Relaxed surfaces of Bi3Se2Te (P-3m1)

Miller indices refer to the conventional cell with roughly a = 4.3 Å, c = 23.5 Å. A slab's termination, or an adsorbate's site, needn't be the most stable one. Unless it was free, the lattice is the bulk crystal's, which may come from another functional.

A (0001) slab (6 Bi, 4 Se and 2 Te atoms), relaxed in r2SCAN+rVV10:
12
Lattice="4.2917 0 0 -2.1459 3.7168 0 0 0 35.5392" pbc="T T F"
Se 0 2.478 7.238
Bi 0 0 8.691
Te 2.146 1.239 10.799
Bi 0 2.478 12.866
Se 0 0 14.365
Bi 2.146 1.239 16.915
Bi 0 2.478 18.625
Se 0 0 21.174
Bi 2.146 1.239 22.673
Te 0 2.478 24.74
Bi 0 0 26.848
Se 2.146 1.239 28.301
